Relaxed crystal structures

LuAu2In (Fm-3m), relaxed in PBE:
{"group": "Fm-3m", "cell": {"a": 6.932}, "sites": [["Lu", "4a", 0, 0, 0], ["Au", "8c", 0.25, 0.25, 0.25], ["In", "4b", 0.5, 0.5, 0.5]]}

LuScPt2 (Fm-3m), relaxed in PBE:
{"group": "Fm-3m", "cell": {"a": 6.742}, "sites": [["Sc", "4a", 0, 0, 0], ["Pt", "8c", 0.25, 0.25, 0.25], ["Lu", "4b", 0.5, 0.5, 0.5]]}

ScZrPt2 (Fm-3m), relaxed in PBE:
{"group": "Fm-3m", "cell": {"a": 6.663}, "sites": [["Sc", "4a", 0, 0, 0], ["Pt", "8c", 0.25, 0.25, 0.25], ["Zr", "4b", 0.5, 0.5, 0.5]]}

ZrPt (Pm-3m), relaxed in PBE:
{"group": "Pm-3m", "cell": {"a": 3.355}, "sites": [["Zr", "1a", 0, 0, 0], ["Pt", "1b", 0.5, 0.5, 0.5]]}

BaSrTe2 (Fm-3m), relaxed in PBE:
{"group": "Fm-3m", "cell": {"a": 8.33}, "sites": [["Ba", "4a", 0, 0, 0], ["Te", "8c", 0.25, 0.25, 0.25], ["Sr", "4b", 0.5, 0.5, 0.5]]}

TmScPt2 (Fm-3m), relaxed in PBE:
{"group": "Fm-3m", "cell": {"a": 6.758}, "sites": [["Sc", "4a", 0, 0, 0], ["Pt", "8c", 0.25, 0.25, 0.25], ["Tm", "4b", 0.5, 0.5, 0.5]]}

ErScPt2 (Fm-3m), relaxed in PBE:
{"group": "Fm-3m", "cell": {"a": 6.776}, "sites": [["Sc", "4a", 0, 0, 0], ["Pt", "8c", 0.25, 0.25, 0.25], ["Er", "4b", 0.5, 0.5, 0.5]]}
